Relaxed surfaces of Ba3MoO6 (P21/c)

Miller indices refer to the conventional cell with roughly a = 6.2 Å, b = 6.4 Å, c = 10.8 Å, beta = 124.5°. A slab's termination, or an adsorbate's site, needn't be the most stable one. Unless it was free, the lattice is the bulk crystal's, which may come from another functional.

A (001) slab (12 Ba, 4 Mo and 24 O atoms), relaxed in r2SCAN with the first 20 atoms held:
40
Lattice="6.1424 0 0 0 6.2861 0 0 0 31.9771" pbc="T T F"
O 4.223 4.708 12.273
O 4.733 2.04 12.42
Ba 0.124 0 12.785
Mo 3.196 3.143 12.785
O 1.658 4.246 13.15
O 2.168 1.578 13.297
O 3.777 3.384 14.611
Ba 0.226 2.893 14.955
Ba 3.156 6.036 14.988
O 5.747 0.241 15.331
O 1.214 4.721 16.646
O 1.724 1.103 16.793
Mo 0.186 0 17.158
Ba 3.258 3.143 17.158
O 4.792 5.183 17.523
O 5.302 1.565 17.67
O 0.768 6.046 18.984
Ba 3.359 0.25 19.328
Ba 0.147 3.393 19.361
O 2.738 2.902 19.704
O 0.526 5.71 7.206
Ba 3.011 3.299 8.264
Mo 6.099 0.142 8.676
O 1.215 1.539 8.822
O 4.754 1.467 8.795
O 4.697 5.117 9.025
O 0.774 5.699 10.203
Ba 3.142 0.3 10.648
Ba 6.056 3.293 10.587
O 2.702 2.974 10.93
O 4.147 4.793 21.207
O 4.87 2.151 21.27
Ba 0.246 6.241 21.54
Mo 3.198 3.111 21.581
O 1.541 4.036 21.833
O 2.34 1.432 21.955
O 3.624 3.355 23.431
Ba 6.135 2.778 23.579
Ba 3.397 6.003 23.609
O 5.707 0.355 23.933

A (010) slab (12 Ba, 4 Mo and 24 O atoms), relaxed in r2SCAN with the first 16 atoms held:
40
Lattice="6.1424 0 0 -0.1243 8.7459 0 0 0 28.3845" pbc="T T F"
O 2.49 1.827 12.38
Ba -0.023 6.576 12.371
Mo 3.071 0 12.621
Ba 3.009 4.373 12.621
Ba 6.041 2.17 12.871
O 3.528 6.919 12.861
O 1.41 8.381 13.724
O 4.098 0.512 14.186
O 0.965 4.885 14.198
O 4.543 4.008 14.661
O 0.519 2.546 15.523
Ba 2.908 6.543 15.514
Ba 0 0 15.764
Mo -0.062 4.373 15.764
Ba 3.11 2.203 16.014
O 5.499 6.2 16.004
O 3.648 0.015 8.467
O 4.277 4.246 8.864
Ba 5.917 0.048 9.014
O 0.367 2.718 8.971
O 0.008 6.094 9.109
Ba 2.792 6.535 9.264
Mo 5.93 4.315 9.637
Ba 2.911 2.048 9.695
O 1.492 4.543 10.547
O 1.84 8.238 11.112
O 5.181 4.129 11.31
O 4.615 0.33 11.471
O 1.481 4.703 16.914
O 2.048 8.502 17.074
O 4.973 3.866 17.273
O 4.626 0.17 17.838
Ba 5.92 6.421 18.689
Mo 2.796 8.688 18.747
Ba 5.926 2.163 19.121
O 3.141 1.721 19.275
Ba 2.784 4.421 19.371
O 3.376 7.091 19.414
O 1.143 8.619 19.52
O 0.515 4.388 19.917

A (11-1) slab (18 Ba, 6 Mo and 36 O atoms), relaxed in r2SCAN with the first 20 atoms held:
60
Lattice="8.7468 0 0 0.0873 8.7885 0 0 0 27.7107" pbc="T T F"
O 7.043 8.47 12.293
O 3.964 6.135 12.504
O 0.474 6.82 12.526
O 2.626 3.732 12.629
Ba 0.087 4.292 12.858
Mo 4.461 4.292 12.858
Mo 0.131 8.686 12.858
Ba 4.504 8.686 12.858
O 6.295 4.852 13.088
O 8.447 1.765 13.191
O 4.958 2.45 13.213
O 1.878 0.114 13.424
O 4.117 4.581 14.732
O 8.381 8.29 14.692
Ba 2.333 6.568 14.83
Ba 2.258 2.272 14.931
Ba 6.663 1.816 15.179
Ba 6.676 6.309 15.28
O 0.628 4.587 15.418
O 4.891 8.295 15.378
O 3.717 8.633 7.305
O 7.655 4.31 7.443
Ba 4.663 4.221 8.265
Ba 0.195 8.648 8.346
Mo 0.092 4.259 8.737
O 1.975 4.298 8.698
Mo 4.618 8.619 8.786
O 0.192 2.367 8.862
O 6.485 8.618 8.933
O 4.601 1.742 9.028
O 0.113 6.157 9.047
O 4.648 6.711 9.023
O 3.544 8.64 10.32
O 8.025 4.162 10.414
Ba 2.361 2.174 10.539
Ba 2.346 6.372 10.577
Ba 6.738 1.93 10.794
Ba 6.684 6.398 10.779
O 4.725 4.082 10.948
O 0.448 0.253 10.999
O 7.054 3.819 16.891
O 3.948 1.653 16.951
O 0.607 2.37 17.032
O 2.767 7.989 17.049
Mo 0.187 4.246 17.295
Ba 4.432 4.254 17.294
Ba 0.195 8.582 17.254
Mo 4.595 8.615 17.279
O 6.326 0.419 17.42
O 8.384 6.077 17.452
O 5.134 6.775 17.63
O 1.954 4.624 17.859
O 4.203 0.072 19.144
Ba 2.282 2.004 19.18
O 8.516 3.951 19.165
Ba 6.703 2.152 19.323
Ba 2.536 6.873 19.357
Ba 6.805 5.973 19.475
O 1.002 8.785 19.635
O 5.258 4.082 19.685

A (11-3) slab (24 Ba, 8 Mo and 48 O atoms), relaxed in r2SCAN with the first 32 atoms held:
80
Lattice="8.7889 0 0 0.1163 12.4605 0 0 0 28.0722" pbc="T T F"
O 1.965 3.151 12.004
Ba 2.198 6.096 12.325
Ba 6.494 6.144 12.419
O 1.997 9.975 12.382
Mo 0.102 3.129 12.494
Ba 4.496 3.129 12.494
Mo 0.16 9.36 12.494
Ba 4.554 9.36 12.494
Ba 2.498 0.114 12.57
O 7.111 8.744 12.607
Ba 6.794 0.163 12.664
O 7.027 3.107 12.985
O 0.336 1.431 13.385
O 0.738 7.901 13.621
O 4.196 5.315 13.93
O 4.941 11.413 14.005
O 0.503 4.073 14.142
O 8.663 10.435 14.067
O 3.961 1.487 14.451
O 4.363 7.957 14.687
O 6.461 6.281 15.087
Ba 6.694 9.225 15.408
O 6.377 0.643 15.466
Ba 2.201 9.273 15.502
Ba 0.145 0.028 15.578
Mo 4.539 0.028 15.578
Ba 0.203 6.259 15.578
Mo 4.598 6.259 15.578
Ba 6.994 3.244 15.654
Ba 2.501 3.292 15.748
O 2.818 11.874 15.69
O 2.734 6.236 16.069
O 4.204 7.045 8.095
O 4.236 1.043 8.273
O 0.091 3.69 8.358
O 0.278 9.954 8.446
Ba 0.069 5.998 9.021
Ba 0.254 12.266 9.115
Ba 6.799 2.841 9.249
Ba 2.193 2.981 9.399
O 6.38 0.009 9.523
Ba 2.321 9.269 9.528
Mo 4.434 6.134 9.557
Ba 7.05 9.254 9.587
Mo 4.624 12.412 9.628
O 6.32 6.348 9.673
O 4.699 10.548 9.709
O 4.672 4.283 9.79
O 2.546 5.745 9.758
O 2.714 12.23 9.969
O 8.541 2.032 10.952
O 0.412 8.171 10.991
O 4.287 7.184 11.098
O 4.629 0.892 11.232
O 8.399 10.789 11.361
O 8.62 4.754 11.518
O 4.868 4.633 16.554
O 5.206 11.059 16.711
O 8.859 8.496 16.841
O 0.412 2.204 16.974
O 4.287 1.217 17.081
O 4.947 7.356 17.12
O 2.102 9.618 18.103
O 2.153 3.643 18.314
O 8.816 5.105 18.282
O 7.168 3.039 18.399
Mo 0.192 9.436 18.444
O 0.116 11.3 18.363
Ba 2.378 0.119 18.544
Ba 6.438 0.134 18.485
Mo 0.265 3.253 18.515
O 7.108 9.378 18.549
Ba 2.506 6.406 18.673
Ba 6.689 6.546 18.823
Ba 4.561 9.582 18.957
Ba 4.63 3.39 19.051
O 4.537 11.894 19.626
O 4.608 5.698 19.714
O 0.464 8.344 19.799
O 0.495 2.343 19.977

A (11-2) slab (18 Ba, 6 Mo and 36 O atoms), relaxed in r2SCAN with the first 24 atoms held:
60
Lattice="8.7889 0 0 -4.3797 9.8276 0 0 0 28.2358" pbc="T T F"
Ba 0.058 5.916 11.904
Mo 4.453 5.916 11.904
O -0.3 1.625 11.998
O -2.499 6.535 11.99
O 5.031 4.177 12.516
Ba -1.882 8.945 12.985
Ba 2.414 8.961 13.089
O 1.965 2.179 13.4
O -0.133 3.896 13.545
O 4.167 6.444 13.735
Mo 0.102 2.004 13.859
Ba 4.496 2.004 13.859
O 0.445 7.391 13.982
O 0.336 0.112 14.172
O 7.027 1.829 14.318
Ba 2.198 4.874 14.628
Ba 6.494 4.89 14.733
O -0.419 9.658 15.201
O 0.503 2.382 15.719
O -1.678 7.3 15.727
Mo 0.16 7.919 15.813
Ba 4.554 7.919 15.813
O 4.196 3.629 15.907
O 1.997 8.539 15.9
O 4.567 7.956 8.319
Ba 2.663 6.788 9.103
Ba -2.215 6.954 9.226
O 4.022 1.54 9.339
O 0.252 8.124 9.406
Ba 0.079 0.098 9.675
O 6.307 0.267 9.974
Mo 4.463 0.004 10.113
O -0.102 4.184 10.07
O 4.682 5.297 10.122
O -1.812 9.387 10.413
Ba 6.576 3.031 10.688
Ba 1.965 2.981 10.898
O 3.892 7.652 11.274
O 2.583 5.321 11.864
O 4.622 0.219 11.953
O 0.72 6.216 16.404
Ba 2.381 0.969 16.848
Ba 6.724 1.076 16.838
O 4.47 5.827 17.387
O 0.116 0.004 17.602
O -0.066 8.558 17.63
Mo 4.464 3.967 17.704
O 4.507 2.075 18.088
O 6.255 4.052 18.13
Ba 2.144 6.921 18.632
O 2.932 4.116 18.657
Ba -1.972 6.892 18.653
Ba 0.192 3.681 18.981
O 2.561 9.582 19.231
O -2.362 9.626 19.282
Mo 4.495 9.621 19.476
O 0.068 5.904 19.604
Ba 4.488 0.218 19.813
O 4.508 7.941 20.079
O 0.05 1.278 20.445
